Relaxed surfaces of CaCuI (P-3m1)

Miller indices refer to the conventional cell with roughly a = 4.4 Å, c = 10.9 Å. A slab's termination, or an adsorbate's site, needn't be the most stable one. Unless it was free, the lattice is the bulk crystal's, which may come from another functional.

A (0001) slab with O added as an adsorbate (6 Ca, 6 Cu, 6 I and 1 O atoms), relaxed in r2SCAN with the first 12 atoms held:
19
Lattice="0 7.5375 0 -6.5277 3.7688 0 0 0 22.321" pbc="T T F"
I -2.176 1.256 6.251
I -4.352 5.025 6.251
I 0 5.025 6.251
Ca 0 0 8.082
Ca -2.176 3.769 8.082
Ca -4.352 7.538 8.082
Cu -2.176 1.256 9.897
Cu -4.352 2.513 9.923
Cu 0 2.513 9.923
Cu -4.352 5.025 9.897
Cu 0 5.025 9.897
Cu -2.176 6.281 9.923
O -2.176 1.256 11.834
Ca -0.302 0.174 12.157
Ca -2.176 3.42 12.157
Ca -4.05 7.712 12.157
I -4.602 2.657 13.899
I -2.176 5.992 13.899
I -6.278 6.426 13.899

A (0001) slab with O added as an adsorbate (6 Ca, 6 Cu, 6 I and 1 O atoms), relaxed in r2SCAN with the first 12 atoms held:
19
Lattice="0 7.5375 0 -6.5277 3.7688 0 0 0 22.321" pbc="T T F"
I -2.176 1.256 6.251
I -4.352 5.025 6.251
I 0 5.025 6.251
Ca 0 0 8.082
Ca -2.176 3.769 8.082
Ca -4.352 7.538 8.082
Cu -2.176 1.256 9.897
Cu -4.352 2.513 9.923
Cu 0 2.513 9.923
Cu -4.352 5.025 9.897
Cu 0 5.025 9.897
Cu -2.176 6.281 9.923
O -1.036 5.623 11.34
Ca -4.421 7.578 11.872
Ca -2.276 4.041 12.107
Ca -0.286 7.488 12.107
I -0.107 2.604 13.7
I -4.485 10.097 13.7
I -2.566 6.507 14.115

A (0001) slab (6 Ca, 6 Cu and 6 I atoms), relaxed in r2SCAN with the first 12 atoms held:
18
Lattice="0 7.5375 0 -6.5277 3.7688 0 0 0 22.321" pbc="T T F"
I -2.176 1.256 6.251
I -4.352 5.025 6.251
I 0 5.025 6.251
Ca 0 0 8.082
Ca -2.176 3.769 8.082
Ca -4.352 7.538 8.082
Cu -2.176 1.256 9.897
Cu -4.352 2.513 9.923
Cu 0 2.513 9.923
Cu -4.352 5.025 9.897
Cu 0 5.025 9.897
Cu -2.176 6.281 9.923
Ca -0.002 0.001 11.722
Ca -2.176 3.767 11.722
Ca -4.35 7.538 11.722
I -4.353 2.513 13.548
I -6.526 6.282 13.548
I -2.176 6.279 13.548

A (0001) slab with O2H added as an adsorbate (6 Ca, 6 Cu, 1 H, 6 I and 2 O atoms), relaxed in r2SCAN with the first 12 atoms held:
21
Lattice="0 7.5375 0 -6.5277 3.7688 0 0 0 22.321" pbc="T T F"
I -2.176 1.256 6.251
I -4.352 5.025 6.251
I 0 5.025 6.251
Ca 0 0 8.082
Ca -2.176 3.769 8.082
Ca -4.352 7.538 8.082
Cu -2.176 1.256 9.897
Cu -4.352 2.513 9.923
Cu 0 2.513 9.923
Cu -4.352 5.025 9.897
Cu 0 5.025 9.897
Cu -2.176 6.281 9.923
O -1.726 1.533 11.778
I -4.856 7.269 12.165
Ca -1.503 3.669 12.363
Ca -6.29 4.434 12.372
Ca -2.642 8.543 13.756
O -0.729 2.114 14.022
I -4.004 3.633 14.349
I -1.048 6.048 14.344
H -0.267 2.387 14.818
